Relaxed point defects in TaNb6In (Pm-3)

Each is one defect in a periodic cell, named by the atoms that it adds and removes. Nearby atoms may have rearranged, and its site needn't be the most stable one. Unless it was free, the lattice is the bulk crystal's, which may come from another functional.

One Ta vacancy (In8Nb48Ta7), relaxed in r2SCAN:
63
Lattice="10.5782 0 0 0 10.5782 0 0 0 10.5782" pbc="T T T"
Ta 5.289 0 0
Nb 2.647 1.264 0
Nb 7.931 1.264 0
Nb 2.654 3.988 0
Nb 7.924 3.988 0
Ta 0 5.289 0
Ta 5.289 5.289 0
Nb 2.654 6.59 0
Nb 7.924 6.59 0
Nb 2.647 9.314 0
Nb 7.931 9.314 0
Nb 0 2.647 1.264
Nb 5.289 2.636 1.287
Nb 0 7.931 1.264
Nb 5.289 7.942 1.287
Nb 1.264 0 2.647
Nb 9.314 0 2.647
In 2.648 2.648 2.648
In 7.93 2.648 2.648
Nb 1.287 5.289 2.636
Nb 4.006 5.289 2.639
Nb 6.572 5.289 2.639
Nb 9.291 5.289 2.636
In 2.648 7.93 2.648
In 7.93 7.93 2.648
Nb 3.988 0 2.654
Nb 6.59 0 2.654
Nb 5.289 2.639 4.006
Nb 0 2.654 3.988
Nb 0 7.924 3.988
Nb 5.289 7.94 4.006
Ta 0 0 5.289
Ta 5.289 0 5.289
Nb 2.636 1.287 5.289
Nb 7.942 1.287 5.289
Nb 2.639 4.006 5.289
Nb 7.94 4.006 5.289
Ta 0 5.289 5.289
Ta 5.289 5.289 5.289
Nb 2.639 6.572 5.289
Nb 7.94 6.572 5.289
Nb 2.636 9.291 5.289
Nb 7.942 9.291 5.289
Nb 5.289 2.639 6.572
Nb 0 2.654 6.59
Nb 0 7.924 6.59
Nb 5.289 7.94 6.572
Nb 1.264 0 7.931
Nb 3.988 0 7.924
Nb 6.59 0 7.924
Nb 9.314 0 7.931
In 2.648 2.648 7.93
In 7.93 2.648 7.93
Nb 1.287 5.289 7.942
Nb 4.006 5.289 7.94
Nb 6.572 5.289 7.94
Nb 9.291 5.289 7.942
In 2.648 7.93 7.93
In 7.93 7.93 7.93
Nb 0 2.647 9.314
Nb 5.289 2.636 9.291
Nb 0 7.931 9.314
Nb 5.289 7.942 9.291

One Nb vacancy (In8Nb47Ta8), relaxed in r2SCAN:
63
Lattice="10.5782 0 0 0 10.5782 0 0 0 10.5782" pbc="T T T"
Ta 0.036 0 0.046
Ta 5.294 0 0.041
Nb 7.951 1.276 0.004
Nb 2.649 4.004 0.008
Nb 7.927 4 0.008
Ta 5.289 5.289 -0.001
Ta 10.576 5.289 0.005
Nb 2.649 6.574 0.008
Nb 7.927 6.578 0.008
Nb 7.951 9.302 0.004
Nb 5.278 2.635 1.307
Nb 10.56 2.695 1.287
Nb 5.278 7.943 1.307
Nb 10.56 7.883 1.287
Nb 3.873 0 2.645
Nb 6.564 0 2.645
Nb 9.39 0 2.645
In 2.612 2.622 2.645
In 7.929 2.629 2.645
Nb 1.313 5.289 2.645
Nb 3.996 5.289 2.645
Nb 6.566 5.289 2.645
Nb 9.29 5.289 2.645
In 7.929 7.95 2.645
In 2.612 7.957 2.645
Nb 5.278 2.635 3.982
Nb 10.56 2.695 4.002
Nb 5.278 7.943 3.982
Nb 10.56 7.883 4.002
Ta 0.036 0 5.243
Ta 5.294 0 5.248
Nb 2.675 1.29 5.323
Nb 7.951 1.276 5.285
Nb 2.649 4.004 5.281
Nb 7.927 4 5.281
Ta 5.289 5.289 5.29
Ta 10.576 5.289 5.284
Nb 2.649 6.574 5.281
Nb 7.927 6.578 5.281
Nb 2.675 9.288 5.323
Nb 7.951 9.302 5.285
Nb 5.279 2.625 6.563
Nb 10.564 2.618 6.561
Nb 5.279 7.953 6.563
Nb 10.564 7.96 6.561
Nb 1.263 0 7.934
Nb 4.01 0 7.934
Nb 6.588 0 7.934
Nb 9.289 0 7.934
In 2.634 2.648 7.934
In 7.924 2.647 7.934
Nb 1.278 5.289 7.934
Nb 4.007 5.289 7.934
Nb 6.575 5.289 7.934
Nb 9.298 5.289 7.934
In 2.634 7.93 7.934
In 7.924 7.931 7.934
Nb 5.279 2.625 9.304
Nb 10.564 2.618 9.306
Nb 5.279 7.953 9.304
Nb 10.564 7.96 9.306
Nb 2.675 1.29 10.545
Nb 2.675 9.288 10.545

One In vacancy (In7Nb48Ta8), relaxed in r2SCAN:
63
Lattice="10.5782 0 0 0 10.5782 0 0 0 10.5782" pbc="T T T"
Nb 7.934 1.308 0.002
Nb 7.934 3.982 0.002
Nb 2.669 6.579 0.024
Nb 7.919 6.56 0.004
Nb 2.669 9.289 0.024
Nb 7.919 9.308 0.004
Nb 2.676 1.324 0.106
Nb 2.676 3.966 0.106
Nb 0.092 2.645 1.308
Nb 5.276 7.934 1.29
Nb 10.575 7.934 1.282
Nb 5.261 2.645 1.418
Nb 9.299 0.008 2.63
Nb 1.328 0.059 2.646
Nb 1.328 5.231 2.646
Nb 3.998 5.328 2.615
Nb 6.605 5.312 2.602
Nb 9.299 5.282 2.63
Nb 3.998 10.54 2.615
Nb 6.605 10.556 2.602
In 7.953 2.645 2.667
In 2.623 7.934 2.664
In 7.931 7.934 2.65
Nb 2.812 2.645 2.792
Nb 0.108 2.645 3.961
Nb 5.281 7.934 4.03
Nb 10.565 7.934 4.017
Ta 5.282 0.063 5.232
Ta 5.282 5.227 5.232
Nb 8.009 1.287 5.295
Nb 8.009 4.003 5.295
Ta 10.572 5.299 5.293
Nb 2.667 6.582 5.31
Nb 7.904 6.559 5.299
Nb 2.667 9.286 5.31
Nb 7.904 9.309 5.299
Ta 10.572 10.569 5.293
Nb 2.582 1.3 5.357
Nb 2.582 3.99 5.357
Nb 5.302 2.645 6.456
Nb 0.027 2.645 6.603
Nb -0.001 7.934 6.575
Nb 5.296 7.934 6.576
Nb 1.299 0.013 7.943
Nb 4.024 0.002 7.914
Nb 6.57 0.003 7.9
Nb 9.295 0.007 7.939
In 7.93 2.645 7.926
Nb 1.299 5.277 7.943
Nb 4.024 5.287 7.914
Nb 6.57 5.287 7.9
Nb 9.295 5.282 7.939
In 7.941 7.934 7.939
In 2.681 2.645 7.998
In 2.646 7.934 7.951
Nb 0.011 2.645 9.303
Nb 5.316 2.645 9.303
Nb 0 7.934 9.302
Nb 5.295 7.934 9.276
Ta 5.301 0.022 10.555
Ta 0.004 5.296 10.569
Ta 5.301 5.267 10.555
Ta 0.004 10.572 10.569
